Relaxed structures: Pm-3m RbCaF3(100) on P63/mmc GaSe(0001)

3 cells of RbCaF3(100) on 5 of GaSe(0001), with [011] along [1-100]; the film is strained by +3.7% and −0.2% in the plane and −0.4% along its normal. The learned potential PET-MAD placed the film on the substrate, for up to three pairs of terminations. DFT then relaxed up to 6 Å on each side of the interface, with the rest of the substrate held and the rest of the film rigid, and the same atoms of each slab alone.

The interface (15 Ca, 45 F, 30 Ga, 15 Rb and 30 Se atoms), relaxed in r2SCAN+rVV10:
135
Lattice="0 6.5082 0 -9.3937 -3.2541 0 0 0 57.6" pbc="T T F"
Se -5.637 -1.081 6.967
Se -7.516 2.173 6.967
Se -3.759 2.173 6.967
Se -0.001 2.173 6.967
Se -1.88 5.427 6.967
Ga -7.517 -2.167 8.13
Ga -5.638 1.087 8.13
Ga -1.881 1.087 8.13
Ga -3.76 4.341 8.13
Ga -0.002 4.341 8.13
Ga -7.514 -2.17 10.571
Ga -9.393 1.084 10.571
Ga -5.635 1.084 10.571
Ga -1.878 1.085 10.571
Ga -3.756 4.339 10.571
Se -5.636 -1.085 11.733
Se -7.515 2.169 11.733
Se -3.758 2.169 11.733
Se 0 2.169 11.733
Se -1.879 5.423 11.733
Se -7.515 -2.169 14.992
Se -5.636 1.085 14.992
Se -1.879 1.085 14.992
Se -3.758 4.339 14.992
Se 0 4.339 14.992
Ga -5.636 -1.085 16.152
Ga -7.515 2.169 16.152
Ga -3.758 2.169 16.152
Ga 0 2.169 16.152
Ga -1.879 5.423 16.152
Ga -5.636 -1.085 18.585
Ga -7.515 2.169 18.585
Ga -3.758 2.169 18.585
Ga 0 2.169 18.585
Ga -1.879 5.423 18.585
Se -7.515 -2.169 19.744
Se -5.636 1.085 19.744
Se -1.879 1.085 19.744
Se -3.758 4.339 19.744
Se 0 4.339 19.744
Se -5.636 -1.085 23.004
Se -7.515 2.169 23.004
Se -3.758 2.169 23.004
Se 0 2.169 23.004
Se -1.879 5.423 23.004
Ga -7.521 -2.169 24.162
Ga -5.637 1.09 24.16
Ga -1.874 1.081 24.168
Ga -3.752 4.34 24.161
Ga -0.004 4.335 24.167
Ga -7.56 -2.174 26.593
Ga -5.64 1.091 26.595
Ga -1.85 1.066 26.602
Ga -3.712 4.337 26.592
Ga -0.022 4.317 26.601
Se -5.636 -1.098 27.691
Se -7.527 2.166 27.741
Se -3.745 2.166 27.732
Se -0.001 2.168 27.796
Se -1.873 5.423 27.79
Ca -5.717 -1.037 30.834
F -7.287 0.585 30.85
F -4.151 0.587 30.839
F -1.026 0.584 30.764
Ca -8.846 2.215 30.81
Ca -2.59 2.216 30.81
F -1.012 3.833 30.779
F -7.291 3.852 30.827
F -4.143 3.852 30.827
Rb -8.853 -1.052 32.916
Rb -5.71 2.226 32.925
Rb -2.583 5.475 32.92
F -5.711 -1.054 32.972
F -8.882 2.24 32.954
F -2.568 2.214 32.955
Ca -5.72 -1.036 35.166
F -7.285 0.591 35.166
F -4.154 0.591 35.166
F -1.023 0.591 35.166
Ca -8.851 2.218 35.166
Ca -2.588 2.218 35.166
F -7.285 3.845 35.166
F -4.154 3.845 35.166
F -1.023 3.845 35.166
Rb -8.851 -1.036 37.377
F -5.72 -1.036 37.377
F -8.851 2.218 37.377
Rb -5.72 2.218 37.377
F -2.588 2.218 37.377
Rb -2.588 5.472 37.377
Ca -5.72 -1.036 39.588
F -7.285 0.591 39.588
F -4.154 0.591 39.588
F -1.023 0.591 39.588
Ca -8.851 2.218 39.588
Ca -2.588 2.218 39.588
F -7.285 3.845 39.588
F -4.154 3.845 39.588
F -1.023 3.845 39.588
Rb -8.851 -1.036 41.798
F -5.72 -1.036 41.798
F -8.851 2.218 41.798
Rb -5.72 2.218 41.798
F -2.588 2.218 41.798
Rb -2.588 5.472 41.798
Ca -5.72 -1.036 44.009
F -7.285 0.591 44.009
F -4.154 0.591 44.009
F -1.023 0.591 44.009
Ca -8.851 2.218 44.009
Ca -2.588 2.218 44.009
F -7.285 3.845 44.009
F -4.154 3.845 44.009
F -1.023 3.845 44.009
Rb -8.853 -1.04 46.177
F -5.713 -1.031 46.212
F -8.845 2.223 46.212
Rb -5.722 2.215 46.177
F -2.582 2.223 46.212
Rb -2.591 5.469 46.177
Ca -5.721 -1.036 48.434
F -7.288 0.59 48.396
F -4.153 0.593 48.394
F -1.026 0.59 48.396
Ca -8.852 2.218 48.434
Ca -2.59 2.218 48.434
F -7.285 3.847 48.394
F -4.157 3.844 48.396
F -1.022 3.847 48.394
Rb -8.846 -1.033 50.371
Rb -5.715 2.221 50.371
Rb -2.583 5.475 50.371
F -5.714 -1.029 50.621
F -8.845 2.225 50.621
F -2.582 2.225 50.621

The strained slab of Pm-3m RbCaF3(100) alone (15 Ca, 45 F and 15 Rb atoms), relaxed in r2SCAN+rVV10:
75
Lattice="0 6.5082 0 -9.3937 -3.2541 0 0 0 33.6" pbc="T T F"
Ca -5.722 -1.033 6.905
F -7.289 0.593 6.922
F -4.157 0.595 6.921
F -1.025 0.594 6.912
Ca -8.854 2.22 6.904
Ca -2.591 2.221 6.903
F -7.288 3.849 6.918
F -4.157 3.847 6.914
F -1.026 3.849 6.921
Rb -8.857 -1.039 9.014
F -5.718 -1.043 9.049
F -8.857 2.23 9.049
Rb -5.72 2.23 9.018
F -2.587 2.217 9.049
Rb -2.587 5.48 9.019
Ca -5.723 -1.033 11.256
F -7.289 0.594 11.256
F -4.158 0.594 11.256
F -1.026 0.594 11.256
Ca -8.854 2.221 11.256
Ca -2.592 2.221 11.256
F -7.289 3.848 11.256
F -4.158 3.848 11.256
F -1.026 3.848 11.256
Rb -8.854 -1.033 13.467
F -5.723 -1.033 13.467
F -8.854 2.221 13.467
Rb -5.723 2.221 13.467
F -2.592 2.221 13.467
Rb -2.592 5.475 13.467
Ca -5.723 -1.033 15.678
F -7.289 0.594 15.678
F -4.158 0.594 15.678
F -1.026 0.594 15.678
Ca -8.854 2.221 15.678
Ca -2.592 2.221 15.678
F -7.289 3.848 15.678
F -4.158 3.848 15.678
F -1.026 3.848 15.678
Rb -8.854 -1.033 17.889
F -5.723 -1.033 17.889
F -8.854 2.221 17.889
Rb -5.723 2.221 17.889
F -2.592 2.221 17.889
Rb -2.592 5.475 17.889
Ca -5.723 -1.033 20.099
F -7.289 0.594 20.099
F -4.158 0.594 20.099
F -1.026 0.594 20.099
Ca -8.854 2.221 20.099
Ca -2.592 2.221 20.099
F -7.289 3.848 20.099
F -4.158 3.848 20.099
F -1.026 3.848 20.099
Rb -8.857 -1.037 22.268
F -5.717 -1.029 22.303
F -8.848 2.225 22.303
Rb -5.726 2.217 22.268
F -2.586 2.225 22.303
Rb -2.595 5.471 22.268
Ca -5.725 -1.034 24.525
F -7.292 0.592 24.486
F -4.157 0.596 24.485
F -1.029 0.592 24.486
Ca -8.856 2.22 24.525
Ca -2.593 2.22 24.525
F -7.288 3.85 24.485
F -4.16 3.846 24.486
F -1.026 3.85 24.485
Rb -8.85 -1.031 26.461
Rb -5.718 2.223 26.461
Rb -2.587 5.477 26.461
F -5.717 -1.026 26.711
F -8.849 2.228 26.711
F -2.586 2.228 26.711

The interface (15 Ca, 45 F, 30 Ga, 15 Rb and 30 Se atoms), relaxed in r2SCAN+rVV10:
135
Lattice="0 6.5082 0 -9.3937 -3.2541 0 0 0 57.6" pbc="T T F"
Se -5.637 -1.081 7.064
Se -7.516 2.173 7.064
Se -3.759 2.173 7.064
Se -0.001 2.173 7.064
Se -1.88 5.427 7.064
Ga -7.517 -2.167 8.227
Ga -5.638 1.087 8.227
Ga -1.881 1.087 8.227
Ga -3.76 4.341 8.227
Ga -0.002 4.341 8.227
Ga -7.514 -2.17 10.668
Ga -9.393 1.084 10.668
Ga -5.635 1.084 10.668
Ga -1.878 1.085 10.668
Ga -3.756 4.339 10.668
Se -5.636 -1.085 11.829
Se -7.515 2.169 11.829
Se -3.758 2.169 11.829
Se 0 2.169 11.829
Se -1.879 5.423 11.829
Se -7.515 -2.169 15.089
Se -5.636 1.085 15.089
Se -1.879 1.085 15.089
Se -3.758 4.339 15.089
Se 0 4.339 15.089
Ga -5.636 -1.085 16.248
Ga -7.515 2.169 16.248
Ga -3.758 2.169 16.248
Ga 0 2.169 16.248
Ga -1.879 5.423 16.248
Ga -5.636 -1.085 18.681
Ga -7.515 2.169 18.681
Ga -3.758 2.169 18.681
Ga 0 2.169 18.681
Ga -1.879 5.423 18.681
Se -7.515 -2.169 19.841
Se -5.636 1.085 19.841
Se -1.879 1.085 19.841
Se -3.758 4.339 19.841
Se 0 4.339 19.841
Se -5.636 -1.085 23.101
Se -7.515 2.169 23.101
Se -3.758 2.169 23.101
Se 0 2.169 23.101
Se -1.879 5.423 23.101
Ga -7.514 -2.172 24.264
Ga -5.637 1.085 24.256
Ga -1.879 1.084 24.258
Ga -3.757 4.342 24.251
Ga -0.001 4.336 24.264
Ga -7.509 -2.168 26.701
Ga -5.639 1.079 26.687
Ga -1.876 1.079 26.69
Ga -3.755 4.338 26.679
Ga -0.003 4.343 26.701
Se -9.39 -1.086 27.849
Se -3.758 2.171 27.842
Se -5.628 -1.085 27.851
Se -7.516 2.168 27.852
Se -1.881 5.423 27.854
F -3.603 0.262 30.721
F -6.854 4.015 30.731
F -0.427 4.056 30.739
Rb -0.502 0.421 31.005
Rb -6.835 0.45 31.01
Rb -3.662 3.977 30.994
F -5.211 2.197 32.819
F -2.102 2.209 32.828
Ca -3.65 0.57 32.886
Ca -6.784 3.813 32.904
Ca -0.522 3.814 32.911
F -8.386 -1.098 32.99
F -5.232 -1.048 33.027
F -8.316 2.159 33.017
F -2.077 5.453 33.061
F -3.658 0.695 35.108
F -0.543 3.734 35.122
F -6.744 3.763 35.119
Rb -6.773 0.594 35.157
Rb -0.514 0.603 35.157
Rb -3.646 3.78 35.157
F -8.343 -1.059 37.313
F -5.212 -1.059 37.313
Ca -3.646 0.568 37.313
F -8.343 2.195 37.313
F -5.212 2.195 37.313
F -2.08 2.195 37.313
Ca -6.777 3.822 37.313
Ca -0.515 3.822 37.313
F -2.08 5.449 37.313
Rb -6.777 0.568 39.523
F -3.646 0.568 39.523
Rb -0.515 0.568 39.523
F -6.777 3.822 39.523
Rb -3.646 3.822 39.523
F -0.515 3.822 39.523
F -8.343 -1.059 41.734
F -5.212 -1.059 41.734
Ca -3.646 0.568 41.734
F -8.343 2.195 41.734
F -5.212 2.195 41.734
F -2.08 2.195 41.734
Ca -6.777 3.822 41.734
Ca -0.515 3.822 41.734
F -2.08 5.449 41.734
Rb -6.777 0.568 43.945
F -3.646 0.568 43.945
Rb -0.515 0.568 43.945
F -6.777 3.822 43.945
Rb -3.646 3.822 43.945
F -0.515 3.822 43.945
F -8.343 -1.059 46.156
F -5.212 -1.059 46.156
Ca -3.646 0.568 46.156
F -8.343 2.195 46.156
F -5.212 2.195 46.156
F -2.08 2.195 46.156
Ca -6.777 3.822 46.156
Ca -0.515 3.822 46.156
F -2.08 5.449 46.156
Rb -6.775 0.57 48.395
F -3.641 0.568 48.368
Rb -0.513 0.57 48.395
F -6.772 3.822 48.368
Rb -3.644 3.824 48.395
F -0.51 3.822 48.368
F -8.345 -1.063 50.519
F -5.213 -1.056 50.51
Ca -3.644 0.568 50.511
F -8.344 2.198 50.51
F -5.214 2.191 50.519
F -2.081 2.198 50.51
Ca -6.775 3.822 50.511
Ca -0.513 3.822 50.511
F -2.083 5.446 50.519

The strained slab of Pm-3m RbCaF3(100) alone (15 Ca, 45 F and 15 Rb atoms), relaxed in r2SCAN+rVV10:
75
Lattice="0 6.5082 0 -9.3937 -3.2541 0 0 0 33.6" pbc="T T F"
F -3.594 0.263 6.921
F -0.57 4.037 6.922
F -6.828 4.053 6.907
Rb -6.771 0.407 7.149
Rb -0.513 0.418 7.145
Rb -3.595 3.957 7.141
F -5.196 2.193 8.981
F -2.081 2.188 9.042
F -8.372 -1.1 9.148
Ca -3.64 0.561 9.085
F -8.3 2.145 9.127
Ca -6.771 3.805 9.075
Ca -0.513 3.807 9.093
F -5.22 -1.058 9.215
F -2.067 5.448 9.265
Rb -6.779 0.589 11.344
Rb -0.507 0.592 11.337
F -3.671 0.686 11.303
F -6.764 3.747 11.3
Rb -3.645 3.793 11.345
F -0.508 3.755 11.309
F -8.345 -1.059 13.503
F -5.214 -1.059 13.503
Ca -3.648 0.568 13.503
F -8.345 2.195 13.503
F -5.214 2.195 13.503
F -2.082 2.195 13.503
Ca -6.779 3.822 13.503
Ca -0.517 3.822 13.503
F -2.082 5.449 13.503
Rb -6.779 0.568 15.714
F -3.648 0.568 15.714
Rb -0.517 0.568 15.714
F -6.779 3.822 15.714
Rb -3.648 3.822 15.714
F -0.517 3.822 15.714
F -8.345 -1.059 17.925
F -5.214 -1.059 17.925
Ca -3.648 0.568 17.925
F -8.345 2.195 17.925
F -5.214 2.195 17.925
F -2.082 2.195 17.925
Ca -6.779 3.822 17.925
Ca -0.517 3.822 17.925
F -2.082 5.449 17.925
Rb -6.779 0.568 20.136
F -3.648 0.568 20.136
Rb -0.517 0.568 20.136
F -6.779 3.822 20.136
Rb -3.648 3.822 20.136
F -0.517 3.822 20.136
F -8.345 -1.059 22.346
F -5.214 -1.059 22.346
Ca -3.648 0.568 22.346
F -8.345 2.195 22.346
F -5.214 2.195 22.346
F -2.082 2.195 22.346
Ca -6.779 3.822 22.346
Ca -0.517 3.822 22.346
F -2.082 5.449 22.346
Rb -6.777 0.57 24.585
F -3.643 0.568 24.559
Rb -0.515 0.57 24.585
F -6.774 3.822 24.559
Rb -3.646 3.824 24.585
F -0.512 3.822 24.559
F -8.347 -1.063 26.71
F -5.215 -1.056 26.701
Ca -3.646 0.568 26.702
F -8.346 2.198 26.701
F -5.216 2.192 26.71
F -2.083 2.198 26.701
Ca -6.777 3.822 26.702
Ca -0.515 3.822 26.702
F -2.085 5.446 26.71
